Relaxed structures from a DFT study of the aqueous equilibrium [Co(H2O)6]²⁺ + C3H5O3⁻ ⇌ [Co(C3H5O3)(H2O)5]⁺ + H2O; ligand, in any protonation state: L-lactate

They can include metastable forms and fragments. Learned potentials proposed many of the starting structures.

A dissolved species (3 C, 1 Co, 15 H and 8 O atoms, charge +1, quartet), relaxed in B3LYP-D4 in a continuum of water:
27
pbc="F F F"
Co 0.642 -1.27 0.431
O -2.079 1.433 -2.124
C -1.097 2.282 -1.538
C -1.764 3.413 -0.761
C -0.139 1.465 -0.66
O -0.362 0.214 -0.612
O 0.792 2.061 -0.07
H -0.472 2.715 -2.341
H -2.447 3.963 -1.425
H -2.34 3.015 0.089
H -1.011 4.118 -0.381
O 1.648 -2.852 1.443
O 1.861 -1.558 -1.308
O 2.006 0.138 1.223
O -0.632 -2.769 -0.401
O -0.657 -1.038 2.106
H -1.321 -3.102 0.196
H 1.638 -2.811 2.413
H 2.422 -0.798 -1.535
H -0.524 -1.668 2.833
H 1.656 0.99 0.821
H -1.842 0.525 -1.853
H 1.353 -3.749 1.218
H 2.464 -2.318 -1.264
H -1.101 -2.487 -1.203
H -0.646 -0.159 2.52
H 1.951 0.245 2.185

A dissolved species (3 C, 1 Co, 13 H and 7 O atoms, charge +1, quartet), relaxed in B3LYP-D4 in a continuum of water:
24
pbc="F F F"
Co 0.143 -0.958 0.327
O 0.545 1.1 0.023
C -0.613 1.952 -0.088
C -0.781 2.485 -1.505
C -1.845 1.149 0.365
O -2.913 1.767 0.517
O -1.702 -0.108 0.545
H -0.49 2.79 0.617
H -1.631 3.182 -1.545
H 0.126 3.031 -1.81
H -0.962 1.665 -2.217
O 0.372 -0.759 2.461
O 2.161 -1.626 0.189
O -0.014 -1.257 -1.772
O -0.485 -2.958 0.628
H 2.589 -1.868 1.027
H 0.684 -1.798 -2.176
H 0.227 0.141 2.797
H 0.159 -3.646 0.39
H -0.771 -3.172 1.531
H 2.78 -1.023 -0.253
H 1.249 1.395 -0.577
H 1.225 -1.038 2.83
H -0.055 -0.445 -2.304

A dissolved species (3 C, 1 Co, 11 H and 6 O atoms, charge +1, quartet), relaxed in B3LYP-D4 in a continuum of water:
21
pbc="F F F"
Co -0.824 -0.507 -0.68
O 0.969 -0.616 0.517
C 0.903 0.211 1.692
C 1.629 1.537 1.49
C -0.581 0.436 2.01
O -1.426 0.179 1.072
O -0.894 0.873 3.124
H 1.347 -0.341 2.536
H 1.594 2.131 2.414
H 1.167 2.115 0.675
H 2.685 1.348 1.24
O 0.178 0.794 -1.904
O -2.672 -0.497 -1.621
O -0.531 -2.509 -1.014
H -0.106 0.892 -2.827
H -2.715 -0.846 -2.527
H -0.95 -2.927 -1.784
H 1.843 -0.55 0.101
H -3.136 0.357 -1.647
H 1.149 0.782 -1.91
H 0.371 -2.864 -0.96

A dissolved species (3 C, 1 Co, 13 H and 7 O atoms, charge +1, quartet), relaxed in B3LYP-D4 in a continuum of water:
24
pbc="F F F"
Co 0.785 0.57 -0.264
O -1.263 0.007 -0.39
C -1.87 -0.381 0.857
C -2.04 -1.892 0.953
C -0.99 0.164 1.995
O 0.182 0.574 1.69
O -1.458 0.154 3.146
H -2.852 0.114 0.932
H -1.065 -2.402 0.919
H -2.546 -2.154 1.893
H -2.659 -2.253 0.117
O 2.715 1.371 0.082
O 1.619 -1.387 0.101
O 0.124 2.556 -0.668
O 1.135 0.193 -2.315
H -1.6 -0.533 -1.122
H 3.127 1.854 -0.653
H 3.38 0.73 0.38
H 1.62 -1.984 -0.665
H 1.157 -1.874 0.803
H 0.56 3.026 -1.398
H -0.828 2.626 -0.844
H 2.061 0.127 -2.602
H 0.706 0.794 -2.946

A dissolved species with 12 outer waters (3 C, 1 Co, 39 H and 20 O atoms, charge +1, quartet), relaxed in B3LYP-D4 in a continuum of water:
63
pbc="F F F"
Co 0.134 -0.503 0.748
O -2.573 2.203 -1.644
C -1.521 3.058 -1.193
C -2.136 4.266 -0.501
C -0.549 2.288 -0.286
O -0.757 1.047 -0.206
O 0.379 2.914 0.294
H -0.924 3.394 -2.062
H -2.811 4.791 -1.193
H -2.71 3.953 0.385
H -1.35 4.965 -0.185
O 0.965 -1.941 1.98
O 1.825 -0.295 -0.515
O 0.921 0.926 2.183
O -0.668 -1.907 -0.726
O -1.785 -0.738 1.786
H -1.328 -2.489 -0.284
H 1.881 -1.709 2.243
H 2.313 0.559 -0.43
H -1.671 -0.349 2.689
H 0.951 1.769 1.678
H -2.2 1.383 -2.048
H 0.901 -2.909 1.768
H 2.5 -1.025 -0.469
H -1.146 -1.407 -1.432
H -2.479 -0.186 1.341
H 1.838 0.645 2.417
O -2.133 -3.349 1.091
H -2.161 -2.467 1.533
H -3.047 -3.666 1.048
O 0.963 0.182 -3.11
H 1.407 -0.427 -3.719
H 1.302 -0.056 -2.214
O -1.073 0.573 4.069
H -0.266 0.791 3.549
H -0.761 0.022 4.803
O -3.695 0.805 0.578
H -4.468 0.33 0.238
H -3.333 1.296 -0.194
O 1.267 -3.772 -1.287
H 0.566 -3.076 -1.263
H 1.158 -4.241 -2.128
O 3.207 -0.477 2.696
H 3.892 -0.192 2.038
H 3.648 -0.482 3.558
O 2.962 2.201 -0.324
H 2.071 2.559 -0.096
H 3.176 2.568 -1.195
O 4.891 0.442 0.769
H 4.289 1.124 0.401
H 4.919 -0.25 0.09
O 3.496 -2.391 -0.506
H 3.709 -2.676 0.396
H 2.782 -3.003 -0.809
O -1.677 -0.239 -2.719
H -0.734 -0.081 -2.987
H -2.121 -0.584 -3.508
O -4.213 3.316 -3.584
H -5.029 2.794 -3.567
H -3.65 2.919 -2.879
O 0.434 -4.491 1.292
H -0.52 -4.265 1.244
H 0.739 -4.443 0.36

A dissolved species with 12 outer waters (3 C, 1 Co, 37 H and 19 O atoms, charge +1, quartet), relaxed in B3LYP-D4 in a continuum of water:
60
pbc="F F F"
Co -0.285 -0.386 0.222
O -0.061 1.213 -1.172
C -0.8 2.386 -0.806
C -1.217 3.167 -2.043
C -1.983 1.947 0.076
O -2.901 2.771 0.284
O -1.948 0.778 0.575
H -0.163 3.015 -0.159
H -1.738 4.091 -1.76
H -0.324 3.438 -2.627
H -1.884 2.562 -2.676
O 0.73 0.733 1.785
O 1.716 -1.102 -0.225
O -1.259 -1.527 -1.263
O -0.483 -2.063 1.525
H 2.154 -1.31 0.628
H -1.026 -2.48 -1.189
H 0.126 1.211 2.421
H -0.511 -2.881 0.983
H -1.307 -2.049 2.09
H 2.19 -0.316 -0.615
H 0.908 1.401 -1.307
H 1.258 0.104 2.316
H -1.028 -1.227 -2.178
O -0.486 -0.284 -3.548
H -0.312 0.427 -2.899
H 0.401 -0.652 -3.766
O -0.881 2.074 3.427
H -1.714 1.569 3.607
H -0.494 2.25 4.297
O 2.056 -1.624 2.493
H 2.526 -2.159 3.149
H 1.164 -2.023 2.385
O 3.794 0.66 -3.66
H 3.23 -0.132 -3.831
H 4.701 0.321 -3.617
O 1.927 -3.202 -1.913
H 2.759 -3.678 -1.768
H 1.935 -2.45 -1.265
O -3.199 0.654 3.759
H -3.844 1.105 3.145
H -3.592 0.715 4.643
O -0.326 -4.002 -0.511
H 0.51 -3.944 -1.029
H -0.705 -4.873 -0.696
O -2.7 -1.929 2.99
H -2.894 -1.005 3.291
H -2.683 -2.461 3.8
O 2.558 1.182 -1.308
H 3.14 1.141 -2.106
H 2.93 1.772 -0.616
O -4.793 1.945 2.018
H -4.119 2.234 1.343
H -5.389 1.347 1.542
O 2.731 2.573 1.026
H 3.451 2.483 1.668
H 2.032 1.952 1.336
O 2.014 -1.43 -4.035
H 2.074 -1.889 -4.887
H 2.035 -2.141 -3.348
